Relaxed structures from a DFT study of iPrOH adsorbed on amorphous Si2N2O with 1.7 NH2, 3.4 OH and 3.4 NH per nm²

They can include metastable forms and reference structures, such as a clean host or a free molecule. Learned potentials proposed many of the starting structures, and made any amorphous part.

A slab (C3H32N38O19Si35), relaxed in r2SCAN+rVV10 with the first 43 atoms held:
127
Lattice="10.922 0 0 0.0679 10.7905 0 0 0 33" pbc="T T F"
H 0.708 9.594 5
H 10.115 7.177 5.79
N 0.896 10.101 5.853
H 7.609 5.787 5.981
H 4.85 7.588 6.139
H 3.106 3.447 6.18
H 0.412 4.178 6.151
H 6.426 8.573 6.28
H 3.903 5.499 6.486
H 7.761 3.693 6.649
O 9.733 1.228 6.785
H 4.053 0.94 6.923
N 7.094 8.241 6.956
Si 10.594 10.637 6.956
N 2.712 3.195 7.079
Si 4.576 6.609 7.206
Si 7.427 6.565 7.23
Si 10.137 7.73 7.165
N 9.49 9.339 7.226
N 7.232 0.273 7.261
Si 1.631 9.395 7.302
H 3.095 9.39 7.338
N 7.762 3.068 7.436
Si 1.142 3.917 7.402
H 6.286 0.528 7.525
Si 8.35 1.5 7.583
N 0.922 7.84 7.628
Si 3.59 1.934 7.909
Si 7.85 9.495 7.861
N 6.018 6.035 8.082
N 8.939 6.819 8.06
N 0.775 10.541 8.269
N 3.588 7.161 8.469
O 0.424 2.97 8.571
N 1.164 5.246 8.554
Si 1.85 6.815 8.665
O 4.874 2.335 8.835
O 2.588 1.441 9.069
Si 8.107 3.356 9.133
N 8.503 1.684 9.304
N 9.365 4.446 9.44
Si 9.002 6.091 9.548
Si 0.161 4.258 9.594
Si 1.456 0.442 9.61
N 7.652 9.657 9.614
Si 6.16 5.465 9.727
N 6.686 3.829 9.954
Si 3.833 7.179 10.189
Si 7.765 0.538 10.255
Si 5.566 2.566 10.29
O 10.334 6.609 10.292
N 2.102 7.258 10.347
O 2.447 10.036 10.273
N 7.522 6.312 10.38
O 4.796 5.893 10.498
N 0.427 1.04 10.887
N 6.264 1.107 10.965
O 4.388 8.374 11.148
Si 1.802 8.782 11.069
N 0.131 9.109 11.079
O 4.598 3.363 11.301
N 0.418 4.017 11.323
Si 7.959 9.214 11.325
N 8.795 10.73 11.538
Si 10.421 7.641 11.555
Si 10.463 10.616 11.689
Si 0.828 2.414 11.873
Si 7.998 6.414 12.019
N 8.82 7.914 11.977
N 2.45 2.23 12.32
N 6.636 9.34 12.433
Si 5.926 0.192 12.459
Si 3.673 3.378 12.6
Si 10.743 5.071 12.705
N 8.98 5.158 12.748
N 0.362 6.739 12.702
N 2.304 8.681 12.722
Si 3.978 8.988 12.662
N 4.311 10.693 12.759
O 3.163 4.825 13.1
O 10.902 2.147 13.268
N 6.845 6.437 13.256
O 10.716 10.472 13.317
Si 3.238 1.134 13.418
O 6.61 1.034 13.689
Si 6.428 8.078 13.68
O 6.733 3.731 13.832
Si 1.368 7.673 13.777
N 4.348 2.436 13.894
Si 7.69 5.035 13.949
N 4.768 8.216 13.954
N 0.593 4.575 14.159
Si 0.316 0.881 14.254
Si 5.993 2.375 14.392
H 4.235 7.471 14.399
N 2.011 0.683 14.513
H 0.324 3.678 14.533
Si 2.235 5.011 14.463
H 10.811 9.127 14.487
N 2.342 6.679 14.786
O 0.479 8.475 14.892
O 7.356 8.444 15
H 2.286 10.787 15.229
H 3.321 3.365 15.409
H 7.773 7.664 15.394
N 8.239 5.274 15.545
O 10.522 0.966 15.68
O 2.814 4.139 15.706
H 9.234 5.428 15.657
H 7.874 10.049 15.716
H 9.611 0.613 15.831
H 2.197 6.917 15.761
N 6.228 2.244 16.064
H 7.905 4.624 16.244
O 8.226 10.709 16.346
H 6.782 1.465 16.405
H 5.563 2.586 16.737
H 6.471 9.009 17.417
H 8.978 9.145 17.469
C 8.362 10.041 17.619
C 6.992 9.64 18.138
H 9.991 0.472 18.159
H 6.384 10.53 18.32
C 9.01 0.205 18.549
H 8.424 1.12 18.668
H 7.085 9.091 19.077
H 9.203 10.54 19.532

A slab (C3H32N38O19Si35), relaxed in r2SCAN+rVV10 with the first 43 atoms held:
127
Lattice="10.922 0 0 0.0679 10.7905 0 0 0 33" pbc="T T F"
H 0.708 9.594 5
H 10.115 7.177 5.79
N 0.896 10.101 5.853
H 7.609 5.787 5.981
H 4.85 7.588 6.139
H 3.106 3.447 6.18
H 0.412 4.178 6.151
H 6.426 8.573 6.28
H 3.903 5.499 6.486
H 7.761 3.693 6.649
O 9.733 1.228 6.785
H 4.053 0.94 6.923
N 7.094 8.241 6.956
Si 10.594 10.637 6.956
N 2.712 3.195 7.079
Si 4.576 6.609 7.206
Si 7.427 6.565 7.23
Si 10.137 7.73 7.165
N 9.49 9.339 7.226
N 7.232 0.273 7.261
Si 1.631 9.395 7.302
H 3.095 9.39 7.338
N 7.762 3.068 7.436
Si 1.142 3.917 7.402
H 6.286 0.528 7.525
Si 8.35 1.5 7.583
N 0.922 7.84 7.628
Si 3.59 1.934 7.909
Si 7.85 9.495 7.861
N 6.018 6.035 8.082
N 8.939 6.819 8.06
N 0.775 10.541 8.269
N 3.588 7.161 8.469
O 0.424 2.97 8.571
N 1.164 5.246 8.554
Si 1.85 6.815 8.665
O 4.874 2.335 8.835
O 2.588 1.441 9.069
Si 8.107 3.356 9.133
N 8.503 1.684 9.304
N 9.365 4.446 9.44
Si 9.002 6.091 9.548
Si 0.161 4.258 9.594
Si 1.457 0.441 9.609
N 7.654 9.658 9.609
Si 6.162 5.464 9.728
N 6.686 3.827 9.954
Si 3.831 7.171 10.188
Si 7.768 0.537 10.254
Si 5.567 2.564 10.29
O 10.333 6.601 10.299
N 2.101 7.251 10.347
O 2.449 10.033 10.268
N 7.524 6.307 10.388
O 4.793 5.883 10.496
N 0.431 1.042 10.885
N 6.264 1.104 10.959
O 4.385 8.365 11.145
Si 1.801 8.778 11.062
N 0.13 9.104 11.052
O 4.605 3.347 11.317
N 0.412 4.019 11.327
Si 7.958 9.213 11.317
N 8.799 10.728 11.535
Si 10.422 7.642 11.552
Si 10.468 10.608 11.675
Si 0.82 2.415 11.88
Si 8.001 6.42 12.029
N 8.822 7.919 11.975
N 2.443 2.232 12.336
Si 5.91 0.18 12.439
N 6.623 9.336 12.403
Si 3.676 3.365 12.613
Si 10.748 5.076 12.717
N 0.36 6.747 12.707
N 2.301 8.68 12.716
Si 3.975 8.979 12.657
N 4.297 10.687 12.744
N 8.983 5.172 12.781
O 3.195 4.82 13.111
O 10.887 2.137 13.271
N 6.838 6.442 13.263
O 10.745 10.438 13.289
Si 3.224 1.119 13.419
O 6.584 0.998 13.693
Si 6.436 8.094 13.682
O 6.815 3.67 13.804
Si 1.369 7.678 13.781
N 4.349 2.414 13.908
Si 7.672 5.042 13.948
N 4.771 8.22 13.953
N 0.624 4.569 14.146
Si 0.292 0.854 14.237
Si 6.001 2.368 14.371
H 4.241 7.472 14.398
N 1.995 0.664 14.515
Si 2.255 5.017 14.463
H 0.31 3.722 14.594
H 10.764 9.07 14.573
N 2.36 6.686 14.776
O 0.512 8.471 14.925
O 7.401 8.433 14.964
H 7.558 9.366 15.136
H 2.256 10.72 15.187
H 3.411 3.437 15.456
O 10.373 0.843 15.6
N 8.141 5.176 15.596
O 2.819 4.159 15.723
H 8.5 6.094 15.842
H 2.22 6.923 15.752
H 10.193 1.707 16.041
N 6.182 2.407 16.069
H 9.342 3.926 16.215
H 7.396 4.931 16.242
H 7.119 2.315 16.442
H 5.546 1.861 16.631
O 9.896 3.226 16.637
H 0.421 4.629 17.082
H 1.384 2.365 17.225
C 10.779 3.838 17.595
C 0.818 2.769 18.065
H 9.279 5.197 18.366
H 0.271 1.955 18.547
C 9.976 4.441 18.733
H 1.526 3.188 18.78
H 9.405 3.663 19.244
H 10.638 4.919 19.458

A slab (C3H32N38O19Si35), relaxed in r2SCAN+rVV10 with the first 43 atoms held:
127
Lattice="10.922 0 0 0.0679 10.7905 0 0 0 33" pbc="T T F"
H 0.708 9.594 5
H 10.115 7.177 5.79
N 0.896 10.101 5.853
H 7.609 5.787 5.981
H 4.85 7.588 6.139
H 3.106 3.447 6.18
H 0.412 4.178 6.151
H 6.426 8.573 6.28
H 3.903 5.499 6.486
H 7.761 3.693 6.649
O 9.733 1.228 6.785
H 4.053 0.94 6.923
N 7.094 8.241 6.956
Si 10.594 10.637 6.956
N 2.712 3.195 7.079
Si 4.576 6.609 7.206
Si 7.427 6.565 7.23
Si 10.137 7.73 7.165
N 9.49 9.339 7.226
N 7.232 0.273 7.261
Si 1.631 9.395 7.302
H 3.095 9.39 7.338
N 7.762 3.068 7.436
Si 1.142 3.917 7.402
H 6.286 0.528 7.525
Si 8.35 1.5 7.583
N 0.922 7.84 7.628
Si 3.59 1.934 7.909
Si 7.85 9.495 7.861
N 6.018 6.035 8.082
N 8.939 6.819 8.06
N 0.775 10.541 8.269
N 3.588 7.161 8.469
O 0.424 2.97 8.571
N 1.164 5.246 8.554
Si 1.85 6.815 8.665
O 4.874 2.335 8.835
O 2.588 1.441 9.069
Si 8.107 3.356 9.133
N 8.503 1.684 9.304
N 9.365 4.446 9.44
Si 9.002 6.091 9.548
Si 0.161 4.258 9.594
Si 1.458 0.441 9.608
N 7.655 9.658 9.611
Si 6.165 5.467 9.73
N 6.687 3.829 9.953
Si 3.831 7.171 10.187
Si 7.767 0.537 10.255
Si 5.567 2.567 10.287
O 10.334 6.609 10.292
N 2.101 7.254 10.347
O 2.45 10.032 10.268
N 7.524 6.309 10.395
O 4.796 5.889 10.498
N 0.434 1.042 10.887
N 6.263 1.107 10.96
O 4.391 8.364 11.146
Si 1.798 8.779 11.062
N 0.13 9.109 11.067
O 4.592 3.361 11.29
N 0.416 4.021 11.324
Si 7.958 9.211 11.32
N 8.797 10.729 11.538
Si 10.422 7.641 11.553
Si 10.467 10.616 11.682
Si 0.832 2.42 11.872
Si 8.007 6.417 12.039
N 8.825 7.92 11.978
N 2.451 2.231 12.336
Si 5.919 0.185 12.443
N 6.623 9.334 12.407
Si 3.686 3.371 12.6
Si 3.971 8.989 12.643
Si 10.739 5.074 12.72
N 0.361 6.743 12.704
N 2.303 8.679 12.714
N 8.976 5.163 12.774
N 4.305 10.689 12.755
O 3.196 4.824 13.1
O 10.895 2.144 13.261
N 6.875 6.479 13.303
O 10.737 10.465 13.307
Si 3.249 1.138 13.434
O 6.605 1 13.688
Si 6.442 8.111 13.704
O 6.791 3.714 13.827
Si 1.372 7.671 13.777
N 4.381 2.424 13.878
Si 7.682 5.067 14
N 4.756 8.239 13.967
N 0.626 4.566 14.144
Si 0.334 0.877 14.232
Si 6.037 2.37 14.371
H 4.236 7.457 14.368
N 2.015 0.701 14.536
Si 2.26 5.009 14.457
H 10.78 9.079 14.548
H 0.335 3.7 14.568
N 2.364 6.68 14.775
O 0.514 8.472 14.914
O 7.299 8.503 15.042
H 2.246 0.074 15.299
H 4.774 9.609 15.287
H 3.377 3.393 15.452
H 6.973 9.3 15.482
H 9.537 0.943 15.646
N 8.061 5.244 15.635
O 10.499 0.97 15.661
O 2.833 4.153 15.713
H 2.189 6.897 15.751
H 8.538 6.081 15.937
N 6.366 2.247 16.038
O 4.982 10.215 16.033
H 8.34 4.437 16.173
H 5.998 1.414 16.48
H 6.205 3.059 16.617
H 2.619 9.058 16.564
H 4.996 8.476 17.147
C 4.632 9.51 17.236
C 3.125 9.5 17.426
H 2.752 10.52 17.557
H 6.428 10.194 18.22
H 2.844 8.921 18.309
C 5.349 10.195 18.381
H 4.94 0.439 18.47
H 5.141 9.689 19.325
